Relaxed structures from a DFT study of the gas-phase insertion ZnCl2 + SiF2 → Zn(SiClF2)Cl

They can include metastable forms and fragments. Learned potentials proposed many of the starting structures.

A free molecule (2 Cl, 2 F, 1 Si and 1 Zn atoms, singlet), relaxed in ωB97X-D3(BJ):
6
pbc="F F F"
Zn -0.262 -1.136 0.995
Cl -0.504 -2.74 2.329
F -1.074 0.645 -1.634
Si 0.04 0.633 -0.496
F -0.049 2.046 0.233
Cl 1.849 0.551 -1.428

The reactants' complex (2 Cl, 2 F, 1 Si and 1 Zn atoms, singlet), relaxed in ωB97X-D3(BJ):
6
pbc="F F F"
Zn 0.212 -1.125 0.453
Cl 1.855 0.296 0.229
Cl -0.689 -3.005 0.667
F -0.251 1.341 -1.692
Si -0.117 1.89 -0.178
F -1.011 0.603 0.521
